Relaxed structures: P42/mnm TiO2(110) on C2/m AlWO4(20-1)

2 cells of TiO2(110) on 1 of AlWO4(20-1), with [001] along [010]; the film is strained by −2.9% and −3.5% in the plane and +1.4% along its normal. The learned potential PET-MAD placed the film on the substrate, for up to three pairs of terminations. DFT then relaxed up to 6 Å on each side of the interface, with the rest of the substrate held and the rest of the film rigid, and the same atoms of each slab alone.

The interface (14 Al, 104 O, 24 Ti and 14 W atoms), relaxed in r2SCAN+rVV10:
156
Lattice="5.7096 0 0 2.8548 6.3002 0 0 0 56" pbc="T T F"
O 5.712 0.028 6.858
O 5.709 6.24 7.108
O 1.408 1.936 8.233
O 4.301 1.933 8.232
O 4.245 4.303 8.227
O 7.173 4.305 8.227
W 4.185 6.264 8.247
W 7.238 6.264 8.25
Al 5.71 3.148 8.433
Al 2.855 3.077 8.594
O 5.709 6.297 9.604
O 2.853 6.253 9.728
O 5.707 3.159 10.205
O 2.856 3.108 10.378
Al 2.854 0.025 11.53
O 1.387 1.226 11.622
O 4.321 1.225 11.622
O 4.31 5.04 11.626
O 7.109 5.04 11.625
W 4.411 3.133 11.692
W 7.009 3.134 11.692
Al 2.854 6.242 11.735
O 2.855 3.146 12.971
O 5.71 3.112 13.16
O 2.855 0.006 13.461
O 2.855 6.273 13.65
Al 2.855 3.166 14.844
O 4.303 4.386 14.943
O 7.116 4.386 14.943
W 4.407 6.286 14.948
W 7.012 6.286 14.948
O 1.448 1.886 14.953
O 4.261 1.886 14.953
Al 5.71 3.106 15.052
O 2.855 6.3 16.246
O 5.71 6.266 16.435
O 2.855 3.16 16.736
O 5.71 3.126 16.925
Al 5.71 0.02 18.119
O 1.448 1.239 18.218
O 4.261 1.239 18.218
W 1.552 3.14 18.223
W 4.157 3.14 18.223
O 4.261 5.04 18.228
O 7.158 5.04 18.228
Al 5.71 6.26 18.327
O 5.71 3.153 19.521
O 2.855 3.119 19.71
O 5.71 0.014 20.011
O 5.71 6.28 20.2
Al 5.71 3.173 21.394
O 1.407 1.893 21.503
O 4.303 1.893 21.503
O 4.261 4.393 21.493
O 7.158 4.393 21.493
W 4.157 6.293 21.498
W 7.262 6.293 21.498
Al 2.855 3.113 21.602
O 2.855 0.006 22.797
O 2.855 6.273 22.985
O 5.71 3.167 23.286
O 2.855 3.133 23.475
Al 2.854 0.027 24.659
O 1.408 1.248 24.766
O 4.3 1.249 24.766
W 4.404 3.148 24.782
W 7.015 3.148 24.782
O 4.301 5.047 24.774
O 7.117 5.047 24.774
Al 2.854 6.268 24.869
O 2.854 3.161 26.089
O 5.709 3.126 26.268
O 2.855 0.018 26.545
O 2.855 6.294 26.736
W 1.553 0.001 28.024
W 4.156 0.001 28.024
Al 2.858 3.178 28.045
O 1.45 1.9 28.067
O 4.26 1.899 28.069
O 4.292 4.404 28.061
O 7.128 4.403 28.058
Al 5.708 3.124 28.157
O 5.709 0.011 29.323
O 5.709 6.288 29.491
O 5.71 3.148 30.013
O 2.859 3.167 29.989
Ti 1.471 3.155 31.225
Ti 5.71 0.016 31.329
O 4.273 1.241 31.339
O 4.273 5.069 31.348
O 1.428 1.244 31.361
Ti 4.316 3.156 31.36
O 7.141 5.066 31.37
Ti 5.712 6.295 31.522
O 2.856 3.15 32.629
O 5.705 3.158 32.634
O 2.849 0.01 33.383
O 5.704 0.014 33.354
O 1.427 1.917 34.641
O 4.276 1.917 34.638
Ti 2.85 3.16 34.591
Ti 5.708 3.16 34.627
O 4.28 4.403 34.639
O 7.132 4.404 34.631
Ti 1.389 0.01 34.655
Ti 4.277 0.011 34.693
O 2.849 0.01 35.946
O 5.703 0.01 35.946
O 2.849 3.16 36.631
O 5.704 3.16 36.631
Ti 2.848 0.009 37.932
Ti 5.703 0.009 37.932
O 1.422 1.25 37.933
O 4.277 1.25 37.933
Ti 4.276 3.159 37.932
Ti 7.131 3.159 37.932
O 4.275 5.069 37.932
O 7.13 5.069 37.932
O 2.849 3.16 39.234
O 5.703 3.16 39.234
O 2.849 0.01 39.919
O 5.704 0.01 39.919
Ti 1.421 0.009 41.22
Ti 4.276 0.009 41.22
O 1.421 1.919 41.22
O 4.275 1.919 41.22
Ti 2.848 3.159 41.22
Ti 5.703 3.159 41.22
O 4.277 4.4 41.221
O 7.131 4.4 41.221
O 2.849 0.01 42.522
O 5.703 0.01 42.522
O 2.849 3.16 43.208
O 5.704 3.16 43.208
Ti 4.277 3.158 44.404
Ti 7.132 3.158 44.404
O 1.419 1.272 44.545
O 4.274 1.272 44.545
O 4.274 5.046 44.545
O 7.129 5.046 44.545
Ti 2.849 0.008 44.692
Ti 5.704 0.008 44.692
O 2.847 3.159 45.786
O 5.702 3.159 45.786
O 2.847 0.009 46.549
O 5.702 0.009 46.549
Ti 2.852 3.158 47.58
Ti 5.706 3.158 47.58
O 1.425 1.965 47.963
O 4.279 1.965 47.963
O 4.28 4.351 47.961
O 7.135 4.351 47.961
Ti 1.438 0.009 48.056
Ti 4.293 0.009 48.056
O 0.003 0.007 49.161
O 2.858 0.007 49.161

The strained slab of P42/mnm TiO2(110) alone (48 O and 24 Ti atoms), relaxed in r2SCAN+rVV10:
72
Lattice="5.7096 0 0 2.8548 6.3002 0 0 0 33.6" pbc="T T F"
O 2.853 3.165 7.221
O 5.708 3.165 7.222
Ti 4.281 3.177 8.327
Ti 7.136 3.177 8.326
O 1.425 1.218 8.415
O 4.279 1.218 8.413
O 4.279 5.138 8.376
O 7.135 5.137 8.377
Ti 2.852 0.021 8.777
Ti 5.707 0.023 8.777
O 2.852 3.187 9.84
O 5.706 3.187 9.84
O 2.852 0.008 10.576
O 5.706 0.008 10.576
Ti 2.852 3.169 11.698
Ti 5.706 3.17 11.698
O 1.424 1.905 11.835
O 4.279 1.905 11.835
O 4.279 4.43 11.852
O 7.134 4.43 11.852
Ti 1.423 0.017 11.964
Ti 4.278 0.016 11.964
O 2.851 0.019 13.17
O 5.706 0.019 13.17
O 2.851 3.169 13.856
O 5.706 3.169 13.856
Ti 2.851 0.018 15.156
Ti 5.706 0.018 15.156
O 1.424 1.259 15.157
O 4.279 1.259 15.157
Ti 4.279 3.168 15.156
Ti 7.134 3.168 15.156
O 4.278 5.079 15.156
O 7.133 5.079 15.156
O 2.851 3.169 16.458
O 5.706 3.169 16.458
O 2.851 0.019 17.144
O 5.706 0.019 17.144
Ti 1.424 0.018 18.444
Ti 4.279 0.018 18.444
O 1.423 1.928 18.444
O 4.278 1.928 18.444
Ti 2.851 3.168 18.444
Ti 5.706 3.168 18.444
O 4.279 4.409 18.445
O 7.134 4.409 18.445
O 2.851 0.019 19.746
O 5.706 0.019 19.746
O 2.851 3.169 20.432
O 5.706 3.169 20.432
Ti 4.28 3.167 21.628
Ti 7.135 3.167 21.628
O 1.422 1.281 21.77
O 4.277 1.281 21.77
O 4.277 5.055 21.77
O 7.131 5.055 21.77
Ti 2.852 0.017 21.917
Ti 5.707 0.017 21.917
O 2.85 3.168 23.011
O 5.705 3.168 23.011
O 2.85 0.018 23.773
O 5.705 0.018 23.773
Ti 2.854 3.167 24.804
Ti 5.709 3.167 24.804
O 1.427 1.974 25.187
O 4.282 1.974 25.187
O 4.283 4.36 25.185
O 7.138 4.36 25.185
Ti 1.441 0.018 25.28
Ti 4.296 0.018 25.28
O 2.86 0.016 26.385
O 5.715 0.016 26.385
